Relaxed crystal structures

CaCu2Zn3 (P6/mmm), relaxed in r2SCAN+rVV10:
{"group": "P6/mmm", "cell": {"a": 5.183, "c": 4.084}, "sites": [["Ca", "1a", 0, 0, 0], ["Cu", "2c", "1/3", "2/3", 0], ["Zn", "3g", 0.5, 0, 0.5]]}

Sc3Cu2Ga (P-3m1), relaxed in r2SCAN+rVV10:
{"group": "P-3m1", "cell": {"a": 4.618, "c": 11.306}, "sites": [["Sc", "2c", 0, 0, 0.244], ["Sc", "2d", "1/3", "2/3", 0.0782], ["Sc", "2d", "1/3", "2/3", 0.5839], ["Cu", "1a", 0, 0, 0], ["Cu", "1b", 0, 0, 0.5], ["Cu", "2d", "1/3", "2/3", 0.8327], ["Ga", "2d", "1/3", "2/3", 0.3322]]}

CaCu2O3 (Pmmn), relaxed in r2SCAN+rVV10:
{"group": "Pmmn", "origin": 2, "cell": {"a": 4.032, "b": 10.224, "c": 3.457}, "sites": [["Ca", "2a", 0.25, 0.25, 0.1327], ["Cu", "4e", 0.25, 0.5836, 0.3672], ["O", "2b", 0.25, 0.75, 0.1424], ["O", "4e", 0.25, 0.0828, 0.6053]]}

CaCu2O3 (Pmmn), relaxed in r2SCAN:
{"group": "Pmmn", "origin": 2, "cell": {"a": 4.046, "b": 10.243, "c": 3.524}, "sites": [["Ca", "2a", 0.25, 0.25, 0.1166], ["Cu", "4e", 0.25, 0.5846, 0.3767], ["O", "2b", 0.25, 0.75, 0.1517], ["O", "4e", 0.25, 0.0844, 0.5912]]}

Cu2MgO3 (Pmmn), relaxed in r2SCAN+rVV10:
{"group": "Pmmn", "origin": 2, "cell": {"a": 3.998, "b": 9.319, "c": 3.156}, "sites": [["Cu", "4e", 0.25, 0.5863, 0.1713], ["Mg", "2a", 0.25, 0.25, 0.3731], ["O", "2b", 0.25, 0.75, 0.5357], ["O", "4e", 0.25, 0.0963, 0.8807]]}

SrCu2Al3 (Cmcm), relaxed in r2SCAN+rVV10:
{"group": "Cmcm", "cell": {"a": 10.477, "b": 8.087, "c": 5.134}, "sites": [["Sr", "4c", 0, 0.1592, 0.25], ["Cu", "8e", 0.298, 0, 0], ["Al", "4c", 0, 0.569, 0.25], ["Al", "8g", 0.1974, 0.7735, 0.25]]}

SrCu2Al3 (P6/mmm), relaxed in r2SCAN+rVV10:
{"group": "P6/mmm", "cell": {"a": 5.491, "c": 4.081}, "sites": [["Sr", "1a", 0, 0, 0], ["Cu", "2c", "1/3", "2/3", 0], ["Al", "3g", 0.5, 0, 0.5]]}
